Relaxed structures from a DFT study of these cases:
- an N vacancy with added 2 H near the interface of Si3N4 on Si(001)
- an N vacancy near the interface of Si3N4 on Si(001)

They can include metastable forms and reference structures, such as a clean host or a free molecule. Learned potentials proposed many of the starting structures, and made any amorphous part.

A periodic cell (H20N71Si163, charge +1), relaxed in r2SCAN:
254
Lattice="11.5491 0 0 0 11.5491 0 0.5542 0.4135 28.1478" pbc="T T T"
N 6.865 3.513 0.032
N 11.407 4.999 0.069
Si 6.577 8.932 0.059
N 6.575 10.622 0.133
H 0.122 5.961 0.253
N 4.044 3.921 0.472
N 4.17 0.201 0.579
Si 9.726 0.442 0.809
Si 9.935 4.533 0.973
Si 9.723 8.449 0.991
Si 2.483 3.45 1.146
Si 5.648 3.79 1.221
Si 2.559 11.51 1.245
Si 2.809 7.726 1.331
Si 5.659 11.403 1.423
Si 5.206 7.827 1.551
Si 9.968 2.363 2.224
Si 2.119 5.663 2.343
Si 9.766 6.371 2.372
Si 5.881 5.804 2.513
Si 9.624 10.199 2.49
Si 5.991 1.915 2.588
Si 2.157 9.637 2.583
Si 2.263 1.805 2.71
Si 5.713 9.671 2.938
Si 8.031 2.178 3.732
Si 0.177 6.063 3.704
Si 0.197 2.162 3.796
Si 7.867 6.059 3.774
Si 0.091 9.896 3.773
Si 3.956 5.783 3.889
Si 7.817 9.861 3.962
Si 4.138 1.95 4.061
Si 3.831 9.748 4.224
Si 0.164 4.127 5.121
Si 7.913 4.098 5.126
Si 0.148 7.939 5.143
Si 0.149 0.241 5.196
Si 7.877 0.289 5.227
Si 7.838 7.9 5.244
Si 4.03 3.948 5.312
Si 3.93 7.715 5.321
Si 3.985 0.142 5.494
Si 9.805 4.092 6.532
Si 9.791 0.21 6.599
Si 2.042 4.062 6.574
Si 6.001 4.066 6.574
Si 2 7.873 6.614
Si 5.909 7.867 6.598
Si 9.789 7.887 6.559
Si 1.992 0.232 6.688
Si 5.991 0.218 6.681
Si 9.78 2.178 7.921
Si 9.78 9.805 7.947
Si 2.009 2.182 7.989
Si 5.947 2.176 7.983
Si 2.023 5.968 7.97
Si 5.94 5.975 7.972
Si 9.778 5.989 7.954
Si 2.038 9.8 7.971
Si 5.941 9.792 7.965
Si 3.976 2.192 9.296
Si 7.875 2.183 9.321
Si 3.976 6.008 9.296
Si 7.85 6.014 9.338
Si 3.988 9.822 9.298
Si 7.852 9.794 9.324
Si 11.686 9.793 9.348
Si 11.653 2.189 9.351
Si 11.678 5.982 9.35
Si 3.974 0.226 10.599
Si 7.844 0.217 10.613
Si 11.676 0.218 10.631
Si 3.96 4.112 10.675
Si 7.835 4.107 10.705
Si 11.67 4.103 10.74
Si 3.976 7.911 10.703
Si 7.833 7.916 10.755
Si 11.69 7.881 10.752
Si 5.897 0.257 11.936
Si 2.061 0.258 11.963
Si 5.873 4.12 12.036
Si 9.755 11.718 11.97
Si 2.068 4.131 12.083
Si 9.742 4.13 12.079
Si 2.079 7.918 12.127
Si 5.87 7.93 12.112
Si 9.761 7.897 12.119
Si 9.732 2.113 13.246
Si 2.093 2.162 13.35
Si 5.828 2.158 13.318
Si 2.025 9.936 13.369
Si 9.78 9.856 13.425
Si 5.881 9.954 13.359
Si 5.871 5.982 13.498
Si 9.727 6.007 13.542
Si 2.101 6 13.561
Si 7.796 2.043 14.534
Si 11.651 2.104 14.557
Si 7.81 9.79 14.701
Si 3.932 10.15 14.696
Si 3.967 2.239 14.8
Si 11.707 9.934 14.819
Si 7.763 5.905 14.905
Si 11.683 6.053 14.889
Si 4.032 6.015 15.008
Si 7.834 3.789 16.05
Si 11.622 3.95 15.963
Si 4.066 8.239 15.953
Si 7.763 11.753 15.955
Si 11.602 0.376 16.135
Si 7.706 7.909 16.162
Si 11.762 8.035 16.227
Si 3.82 0.434 16.305
Si 4.058 3.985 16.43
Si 9.769 3.196 17.232
H 9.556 9.82 17.176
Si 9.599 0.731 17.326
Si 1.889 3.455 17.324
Si 9.682 8.326 17.314
Si 2.288 8.486 17.379
Si 5.918 11.738 17.403
Si 5.82 8.539 17.469
Si 6.161 3.251 17.633
Si 1.742 1.097 17.666
N 5.937 10.153 18.202
H 1.404 5.441 18.312
N 2.216 10.001 18.32
H 3.168 10.347 18.44
N 6.249 1.58 18.454
N 2.636 7.229 18.554
N 5.545 7.35 18.713
N 9.777 4.013 18.832
N 1.31 4.552 18.823
H 6.324 6.71 18.85
H 6.659 10.119 18.932
N 6.634 4.339 18.955
H 11.511 7.125 19.003
Si 4.109 6.741 19.409
N 11.176 9.877 19.383
Si 9.945 11.141 19.422
N 3.984 5.005 19.46
Si 1.289 7.301 19.644
Si 9.852 8.692 19.61
Si 8.211 4.063 19.663
Si 11.279 4.201 19.697
Si 1.281 10.078 19.809
Si 0.778 1.213 20.046
N 8.795 10.044 20.14
Si 6.433 1.664 20.217
Si 5.371 4.255 20.207
Si 2.468 4.802 20.334
N 10.674 0.79 20.36
N 0.606 2.897 20.52
H 10.062 1.56 20.618
N 7.845 2.602 20.593
N 1.587 8.665 20.642
N 5.124 2.664 20.728
N 1.657 11.45 20.843
N 1.724 6.243 20.863
H 4.047 10.173 20.908
N 9.351 7.726 20.981
H 6.173 8.629 21.032
N 8.416 5.027 21.08
N 10.973 4.995 21.217
N 4.134 7.105 21.18
N 6.032 0.517 21.499
H 6.538 5.764 21.596
Si 2.572 7.649 21.587
Si 8.398 9.176 21.613
N 5.801 5.073 21.663
Si 9.626 6.115 21.679
N 6.67 9.171 21.738
N 3.123 4.306 21.848
N 4.042 10.33 21.916
Si 11.315 3.425 21.983
Si 8.345 3.556 21.975
Si 4.931 1.741 22.177
Si 4.312 5.658 22.231
N 9.839 2.737 22.336
Si 5.754 10.526 22.305
Si 2.707 11.399 22.28
N 3.22 1.504 22.389
H 11.639 8.748 22.556
H 11.067 11.49 22.806
Si 2.557 3.029 22.866
N 11.345 7.93 23.078
N 0.862 2.961 23.167
N 2.45 8.015 23.167
N 9.003 9.492 23.241
N 9.329 6.37 23.413
N 8.046 3.76 23.68
N 8.262 0.899 23.843
N 5.484 1.997 23.826
N 2.139 10.775 23.843
N 10.931 11.468 23.816
Si 9.153 2.363 23.872
N 4.247 5.896 23.925
Si 9.852 8.04 23.852
Si 1.129 7.381 23.98
N 6.096 10.782 24.01
N 1.381 5.734 24.087
Si 9.265 11.037 24.188
H 4.484 7.882 24.257
N 3.106 3.477 24.397
Si 2.707 9.188 24.368
Si 6.631 0.843 24.452
H 0.625 5.217 24.532
Si 8.424 5.277 24.474
N 4.345 8.776 24.716
Si 12.019 2.698 24.814
Si 2.85 5.158 24.753
Si 0.831 11.49 24.791
N 7.075 6.255 24.879
N 10.317 2.47 25.043
Si 5.528 5.597 25.028
Si 4.503 2.752 25.086
Si 5.6 9.731 25.303
N 1.433 8.382 25.371
N 1.327 1.446 25.52
N 10.12 8.357 25.574
N 5.264 4.1 25.802
N 11.978 4.041 25.875
N 8.836 10.804 25.861
N 9.136 4.827 26.005
N 6.607 0.976 26.191
Si 10.338 3.673 26.237
N 11.912 10.676 26.165
N 3.952 1.688 26.318
N 7.009 8.807 26.282
Si 11.685 9 26.296
Si 6.801 7.042 26.441
Si 8.84 9.193 26.369
N 2.834 5.312 26.485
N 4.78 10.544 26.528
N 5.225 6.484 26.566
Si 2.33 1.685 26.939
Si 5.065 0.598 27.01
H 4.083 9.996 27.015
Si 8.03 11.912 27.04
Si 1.432 4.542 27.148
Si 4.461 5.036 27.077
H 10.317 3.214 27.622
Si 8.604 5.045 27.676
N 7.829 6.554 27.677
Si 12.015 11.052 27.844
N 9.063 1.313 27.892
N 2.076 3.154 27.928
H 2.988 8.329 28.046
N 2.055 11.861 27.998
H 7.75 2.955 28.128
H 8.413 7.283 28.076
N 8.855 8.979 28.077
N 11.616 9.223 28.056

A periodic cell (H20N71Si163, charge +1), relaxed in r2SCAN:
254
Lattice="11.5491 0 0 0 11.5491 0 0.5542 0.4135 28.1478" pbc="T T T"
N 6.853 3.509 0.03
N 11.399 5.001 0.067
Si 6.567 8.927 0.062
N 6.565 10.617 0.13
H 0.115 5.961 0.255
N 4.034 3.918 0.465
N 4.16 0.192 0.573
Si 9.716 0.44 0.803
Si 9.928 4.533 0.973
Si 9.717 8.441 0.99
Si 2.474 3.451 1.146
Si 5.637 3.788 1.22
Si 2.55 11.506 1.245
Si 2.804 7.727 1.332
Si 5.649 11.402 1.42
Si 5.2 7.826 1.556
Si 9.963 2.361 2.221
Si 2.116 5.666 2.346
Si 9.764 6.37 2.374
Si 5.877 5.803 2.514
Si 9.621 10.197 2.485
Si 5.984 1.915 2.586
Si 2.154 9.637 2.587
Si 2.259 1.804 2.708
Si 5.71 9.673 2.939
Si 8.027 2.179 3.73
Si 0.175 6.067 3.706
Si 0.193 2.165 3.794
Si 7.864 6.062 3.775
Si 0.087 9.9 3.773
Si 3.954 5.786 3.893
Si 7.815 9.864 3.96
Si 4.134 1.952 4.061
Si 3.83 9.752 4.226
Si 0.166 4.13 5.121
Si 7.914 4.1 5.126
Si 0.148 7.945 5.145
Si 0.149 0.246 5.195
Si 7.879 0.293 5.227
Si 7.839 7.904 5.245
Si 4.031 3.951 5.314
Si 3.933 7.72 5.324
Si 3.987 0.146 5.495
Si 9.808 4.098 6.532
Si 9.793 0.217 6.6
Si 2.044 4.068 6.574
Si 6.005 4.072 6.575
Si 2.002 7.881 6.616
Si 5.913 7.875 6.602
Si 9.791 7.894 6.561
Si 1.994 0.238 6.688
Si 5.994 0.225 6.681
Si 9.788 2.186 7.922
Si 2.014 2.189 7.989
Si 5.955 2.183 7.984
Si 2.029 5.975 7.97
Si 5.947 5.982 7.975
Si 9.784 5.996 7.955
Si 2.044 9.809 7.973
Si 5.948 9.802 7.97
Si 9.786 9.815 7.95
Si 3.982 2.201 9.295
Si 7.885 2.193 9.322
Si 3.982 6.018 9.297
Si 7.858 6.024 9.342
Si 3.995 9.834 9.302
Si 7.86 9.809 9.33
Si 11.661 2.199 9.352
Si 11.685 5.993 9.351
Si 11.694 9.805 9.351
Si 3.985 0.24 10.603
Si 7.859 0.234 10.622
Si 11.69 0.231 10.636
Si 3.968 4.121 10.673
Si 7.846 4.116 10.707
Si 11.682 4.114 10.74
Si 3.985 7.922 10.703
Si 7.845 7.929 10.757
Si 11.701 7.892 10.753
Si 5.909 0.279 11.94
Si 9.774 0.189 11.98
Si 2.074 0.275 11.971
Si 5.882 4.131 12.033
Si 2.08 4.145 12.085
Si 9.756 4.143 12.081
Si 2.091 7.929 12.13
Si 5.881 7.942 12.111
Si 9.775 7.913 12.12
Si 9.759 2.133 13.261
Si 5.836 2.179 13.329
Si 2.107 2.18 13.359
Si 2.043 9.949 13.372
Si 9.805 9.872 13.429
Si 5.898 9.97 13.353
Si 5.881 5.991 13.493
Si 9.744 6.022 13.54
Si 2.116 6.012 13.564
Si 7.812 2.067 14.533
Si 11.676 2.141 14.584
Si 7.828 9.804 14.692
Si 3.953 10.169 14.694
Si 3.974 2.28 14.817
Si 11.732 9.95 14.831
Si 7.775 5.911 14.893
Si 11.698 6.066 14.888
Si 4.052 6.024 15.011
Si 4.109 8.252 15.94
Si 7.775 11.77 15.942
Si 11.654 3.985 15.996
Si 11.626 0.399 16.149
Si 7.854 3.805 16.056
Si 7.722 7.916 16.14
Si 11.797 8.041 16.226
Si 3.837 0.458 16.299
Si 4.051 4.016 16.465
Si 9.794 3.235 17.248
H 9.555 9.803 17.184
Si 9.607 0.759 17.311
Si 9.7 8.307 17.285
Si 2.341 8.477 17.37
Si 5.934 11.756 17.393
Si 1.877 3.632 17.455
Si 5.855 8.555 17.469
Si 6.177 3.277 17.633
Si 1.757 1.21 17.654
N 5.954 10.173 18.194
N 2.236 10.017 18.3
N 6.263 1.593 18.446
H 3.174 10.393 18.427
N 2.727 7.249 18.539
N 5.613 7.384 18.737
N 9.817 4.032 18.849
H 6.386 6.731 18.843
N 1.355 4.53 18.925
H 11.541 7.048 18.918
H 6.673 10.14 18.926
N 6.678 4.347 18.961
N 11.145 9.848 19.332
Si 4.168 6.762 19.406
Si 9.897 11.098 19.372
N 4.051 5.03 19.45
Si 1.324 7.159 19.549
Si 9.831 8.638 19.584
Si 8.255 4.06 19.667
Si 11.353 4.201 19.714
Si 1.243 9.968 19.711
Si 0.673 1.222 19.987
N 8.769 9.989 20.101
Si 6.452 1.669 20.202
Si 5.414 4.273 20.208
Si 2.504 4.809 20.263
N 10.614 0.689 20.395
N 7.868 2.59 20.587
N 0.484 2.81 20.561
N 1.546 8.589 20.563
H 10.011 1.464 20.67
N 5.154 2.677 20.723
N 1.746 6.215 20.86
H 4.008 10.074 20.931
N 9.357 7.7 20.981
H 6.177 8.635 21.007
N 1.47 11.336 20.981
N 8.428 5.009 21.099
N 4.136 7.118 21.18
N 10.986 4.974 21.255
N 6.04 0.516 21.487
Si 2.545 7.625 21.546
H 0.631 11.085 21.524
H 6.542 5.779 21.632
Si 8.398 9.15 21.599
N 5.811 5.081 21.68
Si 9.646 6.09 21.693
N 6.67 9.16 21.729
N 3.13 4.286 21.807
N 4.052 10.329 21.916
Si 11.275 3.395 21.997
Si 8.335 3.539 21.984
Si 4.944 1.75 22.157
Si 4.301 5.653 22.214
N 3.218 1.495 22.336
Si 5.774 10.525 22.29
N 9.81 2.697 22.369
Si 2.77 11.39 22.36
H 11.607 8.688 22.489
Si 2.541 3.033 22.83
H 10.948 11.8 22.861
N 11.322 7.908 23.069
N 2.416 8.044 23.123
N 0.85 2.935 23.168
N 8.995 9.484 23.234
N 9.317 6.359 23.423
N 8.022 3.755 23.693
N 5.466 1.98 23.818
N 10.916 11.484 23.829
N 8.248 0.89 23.856
Si 9.124 2.364 23.902
N 4.229 5.893 23.912
Si 9.835 8.026 23.852
N 2.149 10.784 23.872
Si 1.12 7.374 23.952
N 6.087 10.771 24.001
N 1.38 5.729 24.064
H 4.48 7.876 24.227
Si 9.247 11.025 24.195
N 3.096 3.463 24.369
Si 2.697 9.167 24.364
Si 6.615 0.831 24.452
H 0.615 5.216 24.495
Si 8.406 5.272 24.479
Si 2.84 5.144 24.738
N 4.335 8.762 24.704
Si 12.008 2.702 24.818
Si 0.819 11.502 24.805
N 7.059 6.253 24.879
Si 5.509 5.596 25.016
N 10.304 2.473 25.057
Si 4.488 2.747 25.075
Si 5.588 9.72 25.295
N 1.421 8.368 25.353
N 1.312 1.45 25.532
N 10.11 8.35 25.57
N 5.25 4.096 25.788
N 11.968 4.05 25.869
N 8.824 10.79 25.864
N 9.122 4.827 26.01
N 6.592 0.967 26.188
Si 10.331 3.68 26.243
N 11.901 10.662 26.157
N 3.939 1.687 26.314
N 6.996 8.799 26.28
Si 11.677 8.985 26.289
Si 6.782 7.035 26.441
Si 8.829 9.179 26.371
N 2.824 5.298 26.47
N 4.761 10.538 26.513
N 5.206 6.479 26.559
Si 2.32 1.686 26.946
Si 5.05 0.59 27.005
H 4.075 9.986 27.011
Si 8.018 11.905 27.039
Si 1.423 4.543 27.144
Si 4.449 5.028 27.067
H 10.323 3.223 27.63
Si 8.591 5.044 27.681
N 7.809 6.549 27.679
Si 12.004 11.045 27.839
N 9.053 1.31 27.885
N 2.063 3.155 27.929
H 2.985 8.334 28.048
N 11.608 9.214 28.048
N 2.044 11.856 27.997
H 7.738 2.952 28.127
H 8.389 7.278 28.083
N 8.845 8.97 28.078

A periodic cell (H20N71Si163, charge +1), relaxed in HSE06:
254
Lattice="11.5491 0 0 0 11.5491 0 0.5542 0.4135 28.1478" pbc="T T T"
N 6.849 3.519 0.036
Si 6.544 8.933 0.046
N 11.393 4.991 0.103
N 6.535 10.62 0.127
H 0.067 5.969 0.239
N 4.028 3.927 0.473
N 4.144 0.212 0.58
Si 9.696 0.436 0.805
Si 9.915 4.535 0.99
Si 9.701 8.452 0.978
Si 2.473 3.45 1.149
Si 5.63 3.79 1.219
Si 2.539 11.509 1.245
Si 2.814 7.716 1.351
Si 5.632 11.401 1.417
Si 5.205 7.823 1.567
Si 9.958 2.352 2.219
Si 2.122 5.652 2.348
Si 9.767 6.376 2.378
Si 5.882 5.797 2.515
Si 9.624 10.193 2.488
Si 5.984 1.907 2.577
Si 2.166 9.632 2.59
Si 2.264 1.797 2.71
Si 5.713 9.671 2.939
Si 8.031 2.156 3.722
Si 0.185 6.053 3.701
Si 0.198 2.145 3.785
Si 7.872 6.044 3.775
Si 0.098 9.881 3.768
Si 3.964 5.769 3.89
Si 7.822 9.845 3.959
Si 4.144 1.93 4.058
Si 3.84 9.735 4.231
Si 0.188 4.107 5.105
Si 7.933 4.074 5.114
Si 0.173 7.925 5.14
Si 0.169 0.225 5.189
Si 7.897 0.271 5.223
Si 7.857 7.883 5.242
Si 4.052 3.927 5.303
Si 3.955 7.697 5.32
Si 4.008 0.126 5.497
Si 9.837 4.058 6.507
Si 9.817 7.862 6.549
Si 9.817 0.185 6.591
Si 2.068 4.035 6.561
Si 6.028 4.036 6.558
Si 5.938 7.843 6.599
Si 2.028 7.85 6.612
Si 2.016 0.209 6.685
Si 6.019 0.195 6.679
Si 9.826 2.155 7.907
Si 9.83 5.947 7.921
Si 9.819 9.779 7.938
Si 2.049 2.159 7.983
Si 5.99 2.153 7.976
Si 2.068 5.936 7.957
Si 5.984 5.937 7.956
Si 2.078 9.776 7.968
Si 5.984 9.768 7.966
Si 4.022 2.163 9.287
Si 7.927 2.158 9.304
Si 11.697 2.159 9.342
Si 11.722 5.94 9.328
Si 4.026 5.967 9.281
Si 7.914 5.951 9.298
Si 4.032 9.79 9.294
Si 7.902 9.765 9.324
Si 11.727 9.761 9.341
Si 4.036 0.197 10.59
Si 7.917 0.204 10.602
Si 11.73 0.188 10.622
Si 4.023 4.077 10.672
Si 7.904 4.069 10.702
Si 11.729 4.069 10.732
Si 7.911 7.838 10.696
Si 11.741 7.832 10.726
Si 4.04 7.866 10.684
Si 2.122 0.219 11.948
Si 5.972 0.232 11.915
Si 5.944 4.08 12.032
Si 5.974 7.842 12.048
Si 9.823 11.697 11.976
Si 2.13 4.095 12.076
Si 9.815 4.081 12.084
Si 9.814 7.833 12.087
Si 2.133 7.861 12.091
Si 6.063 9.861 13.239
Si 2.17 2.125 13.338
Si 5.915 2.128 13.32
Si 9.836 2.082 13.288
Si 2.099 9.874 13.321
Si 9.838 9.793 13.371
Si 5.936 5.938 13.502
Si 9.783 5.958 13.54
Si 2.154 5.959 13.556
Si 7.885 2.006 14.55
Si 4.123 9.976 14.481
Si 11.777 2.055 14.613
Si 7.911 9.763 14.702
Si 11.751 9.852 14.74
Si 4.037 2.184 14.784
Si 7.827 5.868 14.913
Si 11.743 6.026 14.892
Si 4.075 6.002 15.015
Si 11.624 3.915 16.016
Si 4.143 8.239 15.962
Si 4.143 11.741 16.013
Si 7.952 11.733 15.989
Si 11.726 0.246 16.093
Si 7.869 3.747 16.064
Si 7.788 7.879 16.153
Si 11.841 8.014 16.225
Si 4.128 3.937 16.453
H 9.628 9.816 17.169
Si 9.781 3.167 17.297
Si 9.757 8.32 17.309
Si 2.201 11.637 17.298
Si 9.775 0.704 17.403
Si 1.904 4.057 17.43
Si 2.356 8.62 17.386
Si 6.088 11.687 17.383
Si 5.914 8.527 17.471
Si 6.199 3.215 17.663
H 2.397 1.287 18.19
N 6.099 10.126 18.18
N 2.114 10.168 18.258
N 6.263 1.555 18.456
N 2.745 7.349 18.519
N 5.624 7.363 18.73
H 0.387 0.878 18.906
N 9.758 4.011 18.866
H 6.384 6.706 18.87
H 11.583 7.167 18.877
H 6.831 10.072 18.9
N 6.633 4.32 18.966
N 1.323 4.46 18.983
N 3.994 5.067 19.438
Si 4.162 6.804 19.41
Si 1.344 7.319 19.541
N 11.08 9.901 19.512
Si 9.8 8.672 19.62
Si 9.823 11.122 19.589
Si 8.2 4.053 19.708
Si 11.265 4.16 19.756
Si 1.217 10.146 19.787
N 8.642 9.954 20.08
Si 6.388 1.675 20.232
Si 5.345 4.266 20.203
Si 2.473 4.889 20.304
Si 11.891 1.108 20.382
N 1.642 8.715 20.518
N 11.885 2.786 20.614
N 7.786 2.619 20.652
N 5.069 2.674 20.71
N 1.723 6.318 20.822
N 10.322 0.583 20.851
H 3.98 10.264 20.89
N 1.513 11.475 20.912
N 9.29 7.716 20.994
N 8.38 5.037 21.113
H 6.085 8.64 21.067
H 9.717 1.333 21.178
N 4.133 7.138 21.181
N 10.947 5.018 21.251
N 5.972 0.535 21.507
Si 2.563 7.718 21.535
H 6.503 5.758 21.604
Si 8.313 9.151 21.614
N 5.76 5.075 21.666
Si 9.6 6.124 21.703
N 3.07 4.34 21.824
N 6.589 9.179 21.768
N 3.969 10.381 21.903
Si 11.211 3.464 22.049
Si 8.25 3.593 22.038
Si 4.865 1.757 22.173
Si 4.27 5.681 22.225
Si 5.684 10.547 22.313
Si 2.632 11.438 22.289
N 3.155 1.54 22.384
N 9.739 2.799 22.427
H 11.577 8.741 22.51
H 10.982 11.492 22.833
Si 2.492 3.068 22.852
N 11.293 7.932 23.049
N 2.393 8.068 23.12
N 0.8 2.999 23.196
N 8.951 9.508 23.228
N 9.284 6.387 23.432
N 7.948 3.794 23.746
N 5.425 2.004 23.823
Si 9.807 8.061 23.84
N 10.873 11.485 23.846
N 8.206 0.926 23.874
Si 9.068 2.406 23.945
N 4.208 5.92 23.921
Si 1.091 7.403 23.941
N 2.088 10.814 23.853
N 6.04 10.796 24.016
N 1.355 5.761 24.092
Si 9.21 11.054 24.193
H 4.418 7.902 24.264
Si 2.65 9.222 24.345
N 3.062 3.499 24.384
Si 6.571 0.854 24.459
H 0.601 5.252 24.545
Si 8.379 5.311 24.506
N 4.284 8.804 24.709
Si 11.97 2.722 24.839
Si 2.818 5.175 24.757
Si 0.779 11.515 24.803
N 7.03 6.282 24.903
Si 5.483 5.617 25.031
N 10.265 2.505 25.085
Si 4.45 2.765 25.079
N 1.381 8.405 25.333
Si 5.546 9.745 25.306
N 1.275 1.466 25.541
N 10.081 8.384 25.559
N 5.213 4.117 25.793
N 11.944 4.067 25.895
N 8.78 10.812 25.862
N 9.112 4.875 26.029
N 6.56 0.988 26.197
N 11.881 10.69 26.173
N 3.91 1.7 26.318
Si 10.306 3.715 26.266
N 6.966 8.818 26.295
Si 11.645 9.016 26.275
Si 8.802 9.204 26.365
N 2.801 5.317 26.492
Si 6.753 7.054 26.46
N 4.74 10.553 26.539
N 5.178 6.492 26.572
Si 5.025 0.608 27.012
Si 2.293 1.694 26.95
H 4.028 10.014 27.01
Si 7.986 11.916 27.042
Si 4.425 5.039 27.077
Si 1.408 4.548 27.164
H 10.265 3.237 27.649
Si 8.572 5.07 27.696
N 7.774 6.567 27.706
Si 11.985 11.051 27.847
N 9.024 1.304 27.904
N 2.055 3.162 27.942
N 11.588 9.224 28.04
N 2.021 11.867 28.011
H 7.739 2.966 28.128
H 8.366 7.301 28.083
H 2.991 8.319 28.069
N 8.826 8.982 28.072
